Relaxed point defects in Au3SnP7 (P21/m)

Each is one defect in a periodic cell, named by the atoms that it adds and removes. Nearby atoms may have rearranged, and its site needn't be the most stable one. Unless it was free, the lattice is the bulk crystal's, which may come from another functional.

One interstitial H atom (Au18HP42Sn6, charge +1), loosely relaxed in r2SCAN:
67
Lattice="8.4055 0 -6.1016 0 11.0595 0 10.5887 0 6.1153" pbc="T T T"
P 7.007 6.403 -5.063
P 7.029 10.193 -5.058
P 9.776 1.053 -4.89
P 9.785 4.531 -4.897
P 6.12 8.274 -4.371
P 9.053 6.516 -4.278
P 9.119 10.115 -4.343
Au 5.754 1.097 -4.175
Au 8.184 2.788 -4.153
H 7.417 9.598 -2.321
Au 2.641 6.64 -1.877
Au 8.955 6.633 -1.851
Au 15.295 6.654 -1.855
Au 6.42 8.299 -1.901
Au 12.858 8.312 -1.898
Au 2.617 9.995 -1.883
Au 15.319 9.966 -1.867
Au 9.043 10.051 -1.891
P 5.683 4.581 -1.774
P 11.998 4.589 -1.757
P 5.67 0.987 -1.745
P 12.006 1.008 -1.743
P 8.601 2.801 -1.72
P 14.921 2.795 -1.716
P 11.319 10.082 -1.156
P 4.938 6.551 -1.14
P 11.275 6.571 -1.14
P 4.908 10.092 -1.134
P 1.384 0.908 -0.985
P 14.057 0.891 -0.98
P 1.391 4.673 -1.002
P 7.722 4.669 -0.988
P 14.052 4.674 -0.991
P 7.719 0.929 -0.944
Sn 4.454 2.8 -0.233
Sn 10.803 2.801 -0.22
Sn 17.121 2.789 -0.226
Sn 1.884 8.278 0.275
Sn 8.207 8.252 0.325
Sn 14.498 8.292 0.286
P 4.944 6.424 1.065
P 11.263 6.42 1.064
P 4.943 10.21 1.064
P 11.269 10.21 1.051
P 14.029 1.027 1.226
P 7.711 4.512 1.211
P 14.042 4.521 1.209
P 7.696 1.036 1.255
P 6.986 6.489 1.834
P 13.315 6.502 1.824
P 4.073 8.306 1.783
P 10.411 8.305 1.793
P 7.006 10.097 1.799
P 13.324 10.104 1.807
Au 3.681 1.132 1.931
Au 10.014 1.114 1.943
Au 3.684 4.45 1.925
Au 10.021 4.438 1.929
Au 16.348 4.436 1.927
Au 6.107 2.79 1.953
Au 12.455 2.783 1.957
Au 10.8 8.3 4.225
P 9.929 4.578 4.346
P 9.923 0.988 4.372
P 12.85 2.799 4.383
P 9.204 6.56 4.954
P 9.233 10.057 4.957

One interstitial H atom (Au18HP42Sn6, charge -1), loosely relaxed in r2SCAN:
67
Lattice="8.4055 0 -6.1016 0 11.0595 0 10.5887 0 6.1153" pbc="T T T"
P 7.018 6.401 -5.069
P 7.017 10.179 -5.09
P 9.758 1.013 -4.906
P 9.79 4.516 -4.924
P 9.07 6.493 -4.312
P 6.144 8.28 -4.348
P 9.07 10.082 -4.329
Au 8.193 2.776 -4.172
Au 8.969 6.62 -1.897
Au 6.523 8.286 -1.911
Au 12.862 8.285 -1.939
Au 2.644 9.987 -1.906
Au 8.979 9.972 -1.902
Au 15.312 9.964 -1.902
P 5.657 0.993 -1.768
P 12.011 0.97 -1.799
P 5.669 4.592 -1.771
P 11.987 4.574 -1.782
Au 15.247 6.618 -1.797
P 8.582 2.783 -1.743
P 14.918 2.783 -1.736
P 4.968 10.061 -1.197
P 11.31 10.053 -1.209
P 4.906 6.554 -1.145
P 11.272 6.555 -1.149
P 7.708 0.889 -1.006
P 14.058 0.875 -1.02
P 14.034 4.648 -0.999
P 7.729 4.67 -1
Sn 10.812 2.753 -0.279
Sn 4.464 2.809 -0.237
Sn 17.124 2.777 -0.237
Sn 8.199 8.322 0.246
Sn 1.878 8.281 0.257
Sn 14.52 8.286 0.271
P 5.027 6.425 1.035
P 4.923 10.169 1.003
P 11.308 10.192 0.995
P 11.262 6.395 1.051
P 7.681 1.011 1.199
P 14.049 1.01 1.184
P 7.764 4.478 1.193
P 14.041 4.512 1.201
P 4.081 8.226 1.72
P 10.413 8.312 1.743
P 13.312 6.494 1.797
P 6.976 10.09 1.767
P 13.348 10.097 1.779
Au 10.014 1.042 1.899
Au 3.68 1.09 1.881
Au 16.354 1.098 1.922
Au 12.487 2.734 1.931
Au 6.119 2.792 1.939
Au 10.054 4.185 1.924
Au 16.35 4.436 1.927
Au 3.699 4.528 1.897
P 7.49 6.522 1.971
H 8.878 6.566 2.323
Au 13.205 6.648 4.204
Au 10.799 8.295 4.193
P 9.915 0.965 4.336
P 9.932 4.545 4.334
P 12.855 2.769 4.372
P 9.223 10.042 4.924
P 9.2 6.539 4.952
P 11.969 0.879 5.109
P 11.977 4.654 5.09

One interstitial H atom (Au18HP42Sn6, atomic moments summing to 0.7 μB), loosely relaxed in r2SCAN:
67
Lattice="8.4055 0 -6.1016 0 11.0595 0 10.5887 0 6.1153" pbc="T T T"
P 7 6.424 -5.062
P 7.036 10.198 -5.054
P 9.786 1.056 -4.911
P 9.769 4.54 -4.898
P 6.104 8.29 -4.367
P 9.044 6.526 -4.281
P 9.131 10.124 -4.35
Au 5.76 1.097 -4.159
Au 5.764 4.445 -4.179
Au 8.191 2.787 -4.147
H 7.439 9.577 -2.339
Au 2.65 6.629 -1.876
Au 8.988 6.567 -1.859
Au 15.3 6.627 -1.87
Au 6.398 8.302 -1.9
Au 12.854 8.309 -1.91
Au 2.613 9.99 -1.892
Au 15.318 9.987 -1.885
Au 9.05 10.099 -1.888
P 5.682 4.581 -1.765
P 12.002 4.587 -1.754
P 5.659 0.987 -1.727
P 12.002 1.005 -1.734
P 8.595 2.796 -1.713
P 14.925 2.786 -1.712
P 4.946 6.545 -1.136
P 11.293 6.57 -1.131
P 4.888 10.101 -1.114
P 11.313 10.078 -1.149
P 14.055 0.887 -0.974
P 1.385 4.678 -1.003
P 7.716 4.665 -0.98
P 14.057 4.663 -0.993
P 7.719 0.93 -0.94
Sn 4.453 2.805 -0.221
Sn 10.797 2.799 -0.215
Sn 17.121 2.79 -0.214
Sn 8.21 8.229 0.297
Sn 1.885 8.282 0.263
Sn 14.507 8.291 0.256
P 4.939 6.414 1.066
P 11.273 6.421 1.073
P 4.928 10.221 1.075
P 11.281 10.202 1.059
P 14.038 1.023 1.228
P 7.7 4.51 1.217
P 14.047 4.524 1.207
P 7.697 1.025 1.253
P 6.974 6.476 1.834
P 13.326 6.502 1.823
P 4.069 8.304 1.775
P 10.426 8.306 1.804
P 6.998 10.087 1.791
P 13.334 10.101 1.8
Au 3.683 1.147 1.942
Au 10.017 1.117 1.94
Au 10.017 4.446 1.929
Au 3.673 4.456 1.929
Au 6.109 2.775 1.966
Au 12.461 2.782 1.954
Au 10.791 8.311 4.22
P 9.923 4.582 4.346
P 9.912 0.996 4.37
P 12.845 2.806 4.378
P 9.203 6.567 4.953
P 9.223 10.069 4.959
P 11.97 0.919 5.109

In in place of one Sn atom (Au36InP84Sn11, charge -1), relaxed in r2SCAN:
132
Lattice="-4.2573 11.0595 -6.1107 -4.2573 -11.0595 -6.1107 -10.4796 0 12.2078" pbc="T T T"
P -7.851 -0.964 -10.45
Au -7.939 -4.437 -8.037
Au -7.933 -1.084 -8.032
P -11.265 0.962 -7.887
P -8.352 2.763 -7.864
P -5.637 -4.52 -7.306
P -5.625 -1.022 -7.307
P -5.626 6.547 -7.309
P -9.215 0.882 -7.133
Sn -6.15 -8.294 -6.361
In -6.156 2.764 -6.39
Sn -8.696 -2.76 -5.866
P -5.644 -4.654 -5.105
P -11.972 -0.873 -5.105
P -5.655 -0.858 -5.105
P -5.655 6.393 -5.107
P -5.644 10.187 -5.104
P -9.197 1.02 -4.932
P -9.196 4.516 -4.931
P -12.834 -2.762 -4.375
P -6.501 -2.757 -4.373
P -6.502 8.291 -4.373
P -9.925 -4.554 -4.344
P -3.596 -4.562 -4.342
P -9.919 -0.963 -4.349
P -3.6 -0.96 -4.344
P -3.603 6.495 -4.347
Au -4.477 -8.294 -4.177
Au -6.915 -6.617 -4.193
Au -13.239 1.097 -4.197
Au -6.9 1.125 -4.189
Au -10.786 2.766 -4.188
Au -4.486 2.764 -4.182
Au -6.9 4.4 -4.189
Au -10.018 -4.428 -1.926
Au -3.677 -4.445 -1.92
Au -12.456 -2.763 -1.944
Au -6.125 -2.765 -1.943
Au -16.343 -1.1 -1.932
Au -10.007 -1.092 -1.931
Au -3.681 -1.092 -1.927
Au -10.007 6.622 -1.93
Au -6.124 8.294 -1.942
P -7.006 -6.496 -1.774
P -13.33 0.972 -1.781
P -6.997 0.966 -1.775
P -10.415 2.764 -1.753
P -13.327 4.554 -1.779
P -6.995 4.558 -1.773
P -4.08 2.763 -1.748
P -14.038 -4.516 -1.201
P -7.717 -4.512 -1.195
P -14.039 -1.017 -1.202
P -7.707 -1.017 -1.189
P -1.379 -1.015 -1.194
P -7.707 6.54 -1.191
P -7.715 10.036 -1.193
P -11.28 -6.405 -1.017
P -4.959 -6.414 -1.021
P -11.278 0.874 -1.021
P -4.948 0.873 -1.009
P -11.279 4.654 -1.019
P -4.948 4.654 -1.007
Sn -8.217 -8.295 -0.258
Sn -14.562 2.766 -0.256
Sn -8.216 2.764 -0.262
Sn -10.776 -2.762 0.244
Sn -4.44 -2.769 0.244
Sn -10.775 8.291 0.244
P -14.048 -4.655 0.998
P -7.714 -4.655 1.003
P -14.048 -0.874 0.997
P -7.716 -0.872 1.009
P -14.048 6.405 0.995
P -7.715 6.404 1.007
P -11.285 -10.041 1.181
P -11.285 -6.542 1.183
P -17.616 1.023 1.172
P -11.287 1.019 1.179
P -4.958 1.019 1.189
P -11.286 4.516 1.181
P -4.957 4.518 1.191
P -14.91 -2.763 1.731
P -8.577 -2.765 1.735
P -12 -4.557 1.761
P -5.665 -4.562 1.76
P -11.999 -0.969 1.762
P -5.665 -0.971 1.769
P -12.002 6.502 1.76
Au -12.876 -8.295 1.919
Au -8.981 -6.627 1.913
Au -15.315 1.092 1.911
Au -8.986 1.097 1.914
Au -2.659 1.087 1.919
Au -12.871 2.765 1.924
Au -6.542 2.765 1.933
Au -15.315 4.438 1.91
Au -8.984 4.431 1.913
Au -12.087 -4.429 4.18
Au -14.528 -2.77 4.164
Au -8.197 -2.767 4.167
Au -12.083 -1.1 4.179
Au -5.758 -1.1 4.184
Au -12.085 6.63 4.18
Au -14.529 8.3 4.163
P -12.492 -8.296 4.35
P -15.401 -6.504 4.323
P -15.4 0.965 4.325
P -9.073 0.969 4.331
P -15.398 4.561 4.328
P -9.071 4.557 4.333
P -12.492 2.763 4.354
P -6.16 2.763 4.362
P -9.782 -4.519 4.906
P -9.78 -1.02 4.911
P -13.353 -10.187 5.082
P -13.353 -6.405 5.083
P -13.351 0.865 5.076
P -7.023 0.873 5.092
P -13.351 4.662 5.078
Sn -10.308 2.765 5.849
Sn -12.855 -2.762 6.353
Sn -12.855 8.292 6.353
P -9.79 -0.873 7.11
P -13.358 -6.547 7.283
P -13.366 1.026 7.278
P -13.366 4.51 7.279
P -10.652 -2.763 7.842
P -7.74 -0.969 7.873
Au -11.066 1.091 8.015
Au -11.066 4.437 8.014
P -11.146 0.971 10.432
